Relaxed structures from a DFT study of these cases:
- cleavage on the (110) plane of TaC (Fm-3m)
- the (110) surface of TaC (Fm-3m)

They can include metastable forms, forms that only their symmetry keeps from distorting, and reference structures, such as a clean host or a free molecule. Many lattices were held, and may come from another functional. Learned potentials proposed many of the starting structures, and made any amorphous part.

A slab (10 C and 10 Ta atoms), relaxed in r2SCAN with the first 4 atoms held:
20
Lattice="3.1549 0 0 0 4.4617 0 0 0 26.7" pbc="T T F"
Ta 0 0 12.56
C 0 2.231 12.56
C 1.578 0 14.137
Ta 1.578 2.231 14.137
C 0 2.231 6.238
Ta 0 0 6.427
Ta 1.578 2.231 7.713
C 1.578 0 7.797
Ta 0 0 9.38
C 0 2.231 9.41
C 1.578 0 10.963
Ta 1.578 2.231 10.992
Ta 0 0 15.705
C 0 2.231 15.734
C 1.578 0 17.287
Ta 1.578 2.231 17.317
C 0 2.231 18.9
Ta 0 0 18.984
Ta 1.578 2.231 20.27
C 1.578 0 20.459

A slab (20 C and 20 Ta atoms), relaxed in r2SCAN with the first 8 atoms held:
40
Lattice="0 4.4617 0 -6.3098 0 0 0 0 26.7" pbc="T T F"
Ta -3.155 0 12.56
Ta 0 0 12.56
C -3.155 2.231 12.56
C 0 2.231 12.56
C -4.732 0 14.137
C -1.577 0 14.137
Ta -4.732 2.231 14.137
Ta -1.577 2.231 14.137
C -3.155 2.231 6.239
C 0 2.231 6.239
Ta -3.155 0 6.426
Ta 0 0 6.426
Ta -4.732 2.231 7.712
Ta -1.577 2.231 7.712
C -4.732 0 7.797
C -1.577 0 7.797
Ta -3.155 0 9.38
Ta 0 0 9.38
C -3.155 2.231 9.41
C 0 2.231 9.41
C -4.732 0 10.963
C -1.577 0 10.963
Ta -4.732 2.231 10.993
Ta -1.577 2.231 10.993
Ta -3.155 0 15.704
Ta 0 0 15.704
C -3.155 2.231 15.734
C 0 2.231 15.734
C -4.732 0 17.288
C -1.577 0 17.288
Ta -4.732 2.231 17.317
Ta -1.577 2.231 17.317
C -3.155 2.231 18.9
C 0 2.231 18.9
Ta -3.155 0 18.986
Ta 0 0 18.986
Ta -4.732 2.231 20.271
Ta -1.577 2.231 20.271
C -4.732 0 20.458
C -1.577 0 20.458

A slab (20 C and 20 Ta atoms), relaxed in r2SCAN with the first 12 atoms held:
40
Lattice="0 4.4617 0 -6.3098 0 0 0 0 28.3" pbc="T T F"
C -3.155 2.229 12.56
C 0 2.229 12.56
Ta -3.155 4.46 12.56
Ta 0 4.46 12.56
Ta -4.733 2.229 14.137
Ta -1.578 2.229 14.137
C -4.733 4.46 14.137
C -1.578 4.46 14.137
C -3.155 2.229 15.715
C 0 2.229 15.715
Ta -3.155 4.46 15.715
Ta 0 4.46 15.715
C -3.155 2.229 6.28
Ta -3.155 4.46 6.505
C -4.721 4.46 7.776
C -1.589 4.46 7.776
Ta -4.666 2.229 7.891
Ta -1.645 2.229 7.891
Ta 0 4.46 9.245
C -3.155 2.229 9.38
C 0 2.229 9.388
Ta -3.155 4.46 9.496
Ta -4.738 2.229 10.969
Ta -1.572 2.229 10.969
C -4.759 4.46 10.977
C -1.551 4.46 10.977
Ta -4.738 2.229 17.305
Ta -1.572 2.229 17.305
C -4.759 4.46 17.297
C -1.551 4.46 17.297
Ta -3.155 4.46 18.779
C -3.155 2.229 18.894
C 0 2.229 18.886
Ta 0 4.46 19.029
Ta -4.666 2.229 20.384
Ta -1.645 2.229 20.384
C -4.721 4.46 20.498
C -1.589 4.46 20.498
Ta -3.155 4.46 21.769
C -3.155 2.229 21.994

A slab (20 C and 20 Ta atoms), relaxed in r2SCAN with the first 12 atoms held:
40
Lattice="0 4.4617 0 -6.3098 0 0 0 0 28.3" pbc="T T F"
Ta -3.155 0 12.56
Ta 0 0 12.56
C -3.155 2.231 12.56
C 0 2.231 12.56
C -4.732 0 14.137
C -1.577 0 14.137
Ta -4.732 2.231 14.137
Ta -1.577 2.231 14.137
Ta -3.155 0 15.715
Ta 0 0 15.715
C -3.155 2.231 15.715
C 0 2.231 15.715
C -2.112 2.524 5.672
C -3.321 2.172 6.184
Ta -3.102 4.408 6.475
C -1.601 0.015 7.84
C -4.704 4.452 7.793
Ta -4.595 2.229 7.886
Ta -1.64 2.232 7.866
Ta -6.301 4.456 9.232
C -6.303 2.227 9.369
C -3.151 2.224 9.398
Ta -3.15 4.457 9.525
C -1.544 0.002 10.976
Ta -4.744 2.228 10.979
Ta -1.576 2.231 10.982
C -4.762 4.46 10.978
C -4.751 0 17.288
C -1.562 0 17.287
Ta -4.751 2.231 17.319
Ta -1.561 2.23 17.319
Ta -3.155 0 18.786
C -3.155 2.231 18.84
C 0 2.23 18.915
Ta 0 4.46 19.034
Ta -4.64 2.231 20.312
Ta -1.672 2.23 20.312
C -4.742 4.461 20.547
C -1.569 4.46 20.547
Ta -3.156 0 21.753
